Relaxed structures: P6/mmm AlB2(10-11) on Ia-3d Y3Al5O12(110)

8 cells of AlB2(10-11) on 1 of Y3Al5O12(110), with [5-4-1-6] along [1-1-1]; the film is strained by +1.7% and +0.2% in the plane and −0.9% along its normal. The learned potential PET-MAD placed the film on the substrate, for up to three pairs of terminations. DFT then relaxed up to 6 Å on each side of the interface, with the rest of the substrate held and the rest of the film rigid, and the same atoms of each slab alone.

The interface (98 Al, 96 B, 120 O and 30 Y atoms), relaxed in r2SCAN+rVV10:
344
Lattice="10.3752 0 0 -3.4584 9.7819 0 0 0 48" pbc="T T F"
O 2.892 2.296 7.404
O 6.025 1.923 7.503
Y 6.268 4.743 7.758
O -0.396 4.885 8.113
Al 4.393 2.214 8.171
O 2.365 5.058 8.181
Y 1.126 3.179 8.273
O 9.148 1.067 8.399
Al 7.525 1.707 8.492
O 2.607 8.514 8.511
Y 0.945 6.583 8.598
O 4.731 6.338 8.741
Al 4.174 7.964 8.806
O 7.617 3.453 8.942
O 4.798 3.785 8.932
O 7.456 6.003 8.851
O 1.243 1.221 9.486
Al -1.569 4.86 9.536
O 0.262 8.615 9.476
Al 3.474 4.933 9.611
Al 10.16 0.236 9.691
Al 1.756 9.605 9.73
O 5.304 8.722 9.861
O 6.725 1.007 9.953
O 4.188 1.4 9.96
O 2.338 3.563 10.298
O -0.522 6.25 10.361
Al 2.487 1.818 10.522
O -0.543 3.616 10.49
O 2.372 6.262 10.467
Y 6.206 6.728 10.597
Al -0.863 7.964 10.626
O -2.572 8.49 10.554
Y 6.189 3.144 10.757
O 4.669 4.9 11.17
O 7.504 4.935 11.199
O 9.819 0.797 11.406
O 2.14 9.021 11.421
Y 0.882 4.869 11.708
Y 7.756 0.021 11.84
Al 9.49 2.49 11.766
Al 2.604 7.348 11.815
O 2.281 1.379 12.249
O 7.802 2.295 12.237
O 4.287 7.559 12.22
O -0.493 8.421 12.339
Y 4.281 0.581 12.848
O 5.27 2.787 12.817
Al 4.314 4.298 12.785
Al 7.79 5.514 12.821
O 6.797 6.979 12.847
Y -2.606 9.163 12.769
O 0.138 3.12 13.046
O 1.591 6.662 13.046
O 2.621 3.998 13.189
O -0.892 5.784 13.189
O 6.45 0.593 13.71
O 5.654 9.189 13.71
Al 1.729 2.446 13.878
Al 6.917 2.446 13.878
Al 0 7.336 13.878
Al 5.188 7.336 13.878
O 7.383 4.298 14.046
O 4.721 5.483 14.046
O 0.837 0.893 14.567
O 0.892 8.889 14.567
O 3.321 1.771 14.71
O -1.592 8.011 14.71
Al 9.511 0.611 14.937
O 8.508 2.062 14.878
Y -0.865 4.28 14.937
Y 2.594 5.502 14.937
O 3.596 7.72 14.878
Al 2.594 9.171 14.937
O 1.263 3.517 15.398
O 0.467 6.264 15.398
O 6.025 2.625 15.566
O 6.08 7.157 15.566
Y 2.594 0 15.996
Al 4.323 2.446 15.996
Y 6.052 4.891 15.996
Al -2.594 7.336 15.996
O 3.925 4.11 16.425
O 8.18 5.672 16.425
O 9.209 0.083 16.593
O 2.895 9.699 16.593
Y 7.781 1.834 17.055
Al 0.865 3.057 17.055
O -0.837 3.518 17.114
O 2.567 6.264 17.114
Al 0.865 6.725 17.055
Y 4.323 7.948 17.055
O 4.021 1.276 17.282
O -2.292 8.506 17.282
O 1.166 1.358 17.425
O 0.563 8.424 17.425
O 7.054 3.833 17.945
O 5.05 5.949 17.945
Al 0 0 18.113
Al 5.188 0 18.113
Al -1.729 4.891 18.113
Al 3.458 4.891 18.113
O 1.867 3.833 18.281
O -0.138 5.949 18.281
O 6.354 1.358 18.802
O 5.751 8.424 18.802
O 9.209 1.276 18.945
O 2.895 8.506 18.945
O 4.35 3.518 19.113
O 7.754 6.264 19.113
Y 2.594 1.834 19.172
Al 6.052 3.057 19.172
Al 6.052 6.725 19.172
Y -0.865 7.948 19.172
O 4.021 0.083 19.634
O -2.292 9.699 19.634
O -1.263 4.11 19.802
O 2.992 5.672 19.802
Y 7.781 0 20.231
Al -0.865 2.446 20.231
Y 0.865 4.891 20.231
Al 2.594 7.336 20.231
O 0.837 2.625 20.66
O 0.892 7.157 20.66
O 6.45 3.517 20.828
O 5.654 6.264 20.828
Al 4.323 0.611 21.29
O 3.321 2.062 21.349
Y 4.323 4.28 21.29
Y 7.781 5.502 21.29
O -1.592 7.72 21.349
Al -2.594 9.171 21.29
O 8.508 1.771 21.517
O 3.596 8.011 21.517
O 6.025 0.893 21.66
O 6.08 8.889 21.66
O 2.196 4.298 22.181
O -0.467 5.483 22.181
Al 1.729 2.446 22.349
Al 6.917 2.446 22.349
Al 0 7.336 22.349
Al 5.188 7.336 22.349
O 1.263 0.593 22.517
O 0.467 9.189 22.517
O 7.823 3.993 22.997
O 4.266 5.793 23.061
O 5.314 3.156 23.199
O 6.791 6.644 23.169
Y 9.487 0.62 23.392
O 0.132 2.814 23.389
Al -0.864 4.275 23.409
Al 2.561 5.502 23.415
O 1.589 6.966 23.413
Y 2.621 9.155 23.404
O 7.376 1.37 23.865
O 4.755 8.39 23.872
O 2.599 2.287 24.023
O -0.886 7.536 24.026
Y 2.597 0.012 24.394
Al -2.575 7.329 24.444
Al 4.275 2.519 24.47
Y 6.1 4.893 24.494
O 4.708 0.834 24.763
O -2.969 9.005 24.823
O -0.547 4.823 25.046
O 2.246 4.902 25.079
Al 7.741 1.908 25.519
O 9.437 1.317 25.577
Y 0.847 3.021 25.57
Y 0.739 6.676 25.62
Al 4.422 7.968 25.558
O 2.792 8.649 25.63
O 7.434 3.586 25.73
O 7.509 6.191 25.743
O 4.494 3.687 25.812
O 4.796 6.281 25.945
Al 0.107 0.015 26.448
Al 5.142 0.154 26.371
O 1.675 1.021 26.364
Al 3.461 5.176 26.405
O 0.266 8.728 26.492
Al 8.653 4.796 26.579
O 5.519 8.695 26.741
O 6.69 1.189 26.775
O 2.37 6.488 27.107
O -0.623 3.471 27.215
O -0.774 6.331 27.295
O 4.272 1.343 27.419
O -2.41 8.539 27.568
Y 6.546 6.746 27.756
Al 2.617 1.241 27.948
Y 5.515 3.096 27.881
Al -0.679 8.003 27.854
O 7.368 4.686 28.007
O -0.273 0.839 28.242
O 3.708 4.773 28.186
Y 7.897 0.096 28.274
O 1.738 2.801 28.259
Al -0.037 2.676 28.645
Al 3.099 6.586 28.708
Al -2.805 9.378 29.189
O 7.353 2.205 29.376
Al 2.698 3.819 29.415
Al 7.78 4.186 29.696
B 2.623 0.015 29.801
B 4.183 2.573 30.161
B 1.412 6.406 30.163
B 7.502 7.535 30.212
B 3.081 8.901 30.189
B -0.495 4.014 30.265
B 5.792 5.14 30.308
Al 0.898 8.565 30.263
B 8.317 1.538 30.356
Al -0.805 6.189 30.435
Al 5.084 7.42 30.44
Al 5.949 1.316 30.6
B 3.706 1.052 30.728
B 1.015 4.816 30.695
B -1.524 8.431 30.73
B 5.366 3.619 30.805
B 7.053 6.064 30.841
B 2.714 7.317 30.844
B -0.753 2.417 30.863
B 4.44 9.758 30.855
B 0.225 1.73 32.116
B 1.946 4.171 32.065
B 3.666 6.65 32.128
B -0.631 7.854 32.104
B 5.4 9.074 32.145
Al 2.079 0.449 32.196
B 4.504 0.466 32.164
B 6.278 2.962 32.174
B 8.001 5.392 32.171
Al 3.758 2.842 32.277
Al -0.388 3.975 32.42
Al 5.564 5.217 32.447
Al 1.378 6.405 32.41
Al 7.349 7.763 32.41
Al 8.26 1.589 32.502
Al 3.019 8.9 32.478
B 10.19 0.183 32.773
B 5.789 1.434 32.84
B 1.534 2.64 32.77
B 7.583 3.87 32.823
B 3.256 5.084 32.772
B -1.055 6.307 32.778
B 4.977 7.541 32.817
B 0.683 8.713 32.801
B 6.743 0.774 34.129
B 2.445 1.998 34.121
B 8.496 3.219 34.134
B 4.153 4.441 34.126
B -0.14 5.656 34.105
B 5.9 6.88 34.112
B 1.567 8.096 34.14
B -2.743 9.327 34.128
Al 4.343 0.612 34.423
Al 0.11 1.816 34.421
Al 6.102 3.063 34.429
Al 1.817 4.273 34.428
Al 7.861 5.496 34.438
Al 3.529 6.706 34.45
Al -0.793 7.964 34.413
Al 5.278 9.162 34.441
B 2.042 0.438 34.768
B 8.094 1.661 34.768
B 3.771 2.884 34.768
B -0.552 4.107 34.768
B 5.5 5.329 34.768
B 1.177 6.552 34.768
B 7.229 7.775 34.768
B 2.906 8.998 34.768
B 8.986 1.029 36.108
B 4.663 2.252 36.108
B 0.34 3.475 36.108
B 6.392 4.697 36.108
B 2.069 5.92 36.108
B -2.254 7.143 36.108
B 3.798 8.366 36.108
B -0.525 9.588 36.108
Al 6.613 0.871 36.442
Al 2.29 2.094 36.442
Al 8.342 3.317 36.442
Al 4.019 4.539 36.442
Al -0.304 5.762 36.442
Al 5.748 6.985 36.442
Al 1.425 8.208 36.442
Al -2.898 9.43 36.442
B 4.246 0.714 36.783
B -0.077 1.937 36.783
B 5.976 3.159 36.783
B 1.653 4.382 36.783
B 7.705 5.605 36.783
B 3.382 6.827 36.783
B -0.941 8.05 36.783
B 5.111 9.273 36.783
B 5.164 0.063 38.11
B 0.841 1.286 38.11
B 6.893 2.508 38.11
B 2.57 3.731 38.11
B 8.622 4.954 38.11
B 4.299 6.177 38.11
B -0.024 7.399 38.11
B 6.029 8.622 38.11
Al 8.818 1.148 38.408
Al 4.495 2.37 38.408
Al 0.171 3.593 38.408
Al 6.224 4.816 38.408
Al 1.901 6.038 38.408
Al -2.422 7.261 38.408
Al 3.63 8.484 38.408
Al -0.693 9.707 38.408
B 6.484 0.965 38.754
B 2.162 2.188 38.754
B 8.214 3.411 38.754
B 3.891 4.634 38.754
B -0.432 5.856 38.754
B 5.62 7.079 38.754
B 1.297 8.302 38.754
B -3.026 9.525 38.754
B 7.385 0.327 40.124
B 3.062 1.549 40.124
B 9.115 2.772 40.124
B 4.792 3.995 40.124
B 0.469 5.218 40.124
B 6.521 6.44 40.124
B 2.198 7.663 40.124
B -2.125 8.886 40.124
Al 4.947 0.218 40.465
Al 0.624 1.441 40.465
Al 6.677 2.664 40.465
Al 2.354 3.887 40.465
Al 8.406 5.109 40.465
Al 4.083 6.332 40.465
Al -0.24 7.555 40.465
Al 5.812 8.777 40.465
B 8.764 1.187 40.615
B 4.441 2.409 40.615
B 0.118 3.632 40.615
B 6.17 4.855 40.615
B 1.847 6.077 40.615
B -2.476 7.3 40.615
B 3.577 8.523 40.615
B -0.747 9.746 40.615

The strained slab of P6/mmm AlB2(10-11) alone (48 Al and 96 B atoms), relaxed in r2SCAN+rVV10:
144
Lattice="10.3752 0 0 -3.4584 9.7819 0 0 0 24" pbc="T T F"
Al 0.171 0.134 6.844
B 2.399 0.392 6.808
Al 6.223 1.357 6.844
B 8.451 1.615 6.807
Al 1.9 2.58 6.844
B 4.129 2.838 6.808
Al 7.952 3.802 6.844
B -0.195 4.06 6.808
Al 3.629 5.025 6.844
B 5.858 5.284 6.808
Al -0.694 6.248 6.844
B 1.535 6.506 6.808
Al 5.358 7.471 6.844
B 7.587 7.729 6.808
Al 1.035 8.694 6.844
B 3.264 8.952 6.808
B 8.082 0.042 7.352
B 3.759 1.265 7.352
B -0.564 2.487 7.352
B 5.489 3.711 7.352
B 1.165 4.933 7.352
B 7.217 6.156 7.352
B 2.894 7.379 7.352
B -1.429 8.601 7.352
B 4.697 0.601 8.679
B 0.375 1.824 8.68
B 6.427 3.046 8.68
B 2.104 4.27 8.679
B 8.156 5.492 8.68
B 3.833 6.715 8.679
B -0.49 7.938 8.679
B 5.562 9.16 8.68
Al 2.341 0.434 9.009
Al 8.393 1.657 9.009
Al 4.07 2.88 9.009
Al -0.253 4.102 9.009
Al 5.799 5.325 9.009
Al 1.476 6.548 9.009
Al 7.528 7.77 9.009
Al 3.205 8.993 9.009
B -0.037 0.281 9.339
B 6.015 1.503 9.339
B 1.693 2.726 9.339
B 7.745 3.949 9.339
B 3.422 5.171 9.339
B -0.901 6.395 9.339
B 5.151 7.617 9.339
B 0.828 8.84 9.339
B 6.928 0.858 10.668
B 2.605 2.081 10.668
B 8.657 3.304 10.667
B 4.335 4.527 10.668
B 0.011 5.749 10.667
B 6.064 6.972 10.667
B 1.741 8.195 10.668
B -2.583 9.418 10.667
Al 4.56 0.698 10.986
Al 0.237 1.921 10.986
Al 6.29 3.143 10.986
Al 1.967 4.366 10.986
Al 8.019 5.589 10.986
Al 3.696 6.812 10.986
Al -0.627 8.034 10.986
Al 5.425 9.257 10.986
B 2.202 0.532 11.328
B 8.254 1.755 11.328
B 3.931 2.978 11.328
B -0.392 4.2 11.328
B 5.66 5.423 11.328
B 1.337 6.646 11.328
B 7.39 7.869 11.328
B 3.067 9.091 11.328
B 9.146 1.123 12.667
B 4.823 2.346 12.667
B 0.5 3.568 12.667
B 6.552 4.791 12.667
B 2.229 6.014 12.667
B -2.094 7.237 12.667
B 3.958 8.459 12.667
B -0.365 9.682 12.667
Al 6.773 0.965 13.002
Al 2.45 2.188 13.002
Al 8.502 3.41 13.002
Al 4.179 4.633 13.002
Al -0.144 5.856 13.002
Al 5.908 7.079 13.002
Al 1.585 8.302 13.002
Al -2.738 9.524 13.002
B 4.407 0.808 13.343
B 0.083 2.03 13.343
B 6.136 3.253 13.343
B 1.813 4.476 13.343
B 7.865 5.699 13.343
B 3.542 6.921 13.343
B -0.781 8.144 13.343
B 5.271 9.367 13.343
B 5.324 0.157 14.67
B 1.001 1.38 14.67
B 7.053 2.602 14.67
B 2.73 3.825 14.67
B -1.593 5.048 14.67
B 4.46 6.271 14.67
B 0.136 7.493 14.67
B 6.189 8.716 14.67
Al 2.926 0.019 14.968
Al 8.978 1.242 14.968
Al 4.655 2.464 14.968
Al 0.332 3.687 14.968
Al 6.384 4.91 14.968
Al 2.061 6.132 14.968
Al -2.262 7.355 14.968
Al 3.79 8.578 14.968
B 6.645 1.059 15.314
B 2.322 2.282 15.314
B 8.374 3.505 15.314
B 4.051 4.728 15.314
B -0.272 5.95 15.314
B 5.78 7.173 15.314
B 1.457 8.396 15.314
B -2.866 9.618 15.314
B 7.546 0.421 16.684
B 3.223 1.643 16.684
B 9.275 2.866 16.684
B 4.952 4.089 16.684
B 0.629 5.311 16.684
B 6.681 6.534 16.684
B 2.358 7.757 16.684
B -1.965 8.98 16.684
Al 5.108 0.312 17.025
Al 0.785 1.535 17.025
Al 6.837 2.758 17.025
Al 2.514 3.98 17.025
Al -1.809 5.203 17.025
Al 4.243 6.426 17.025
Al -0.08 7.649 17.025
Al 5.972 8.871 17.025
B 2.872 0.058 17.175
B 8.924 1.28 17.175
B 4.601 2.503 17.175
B 0.278 3.726 17.175
B 6.33 4.949 17.175
B 2.007 6.171 17.175
B -2.316 7.394 17.175
B 3.737 8.617 17.175
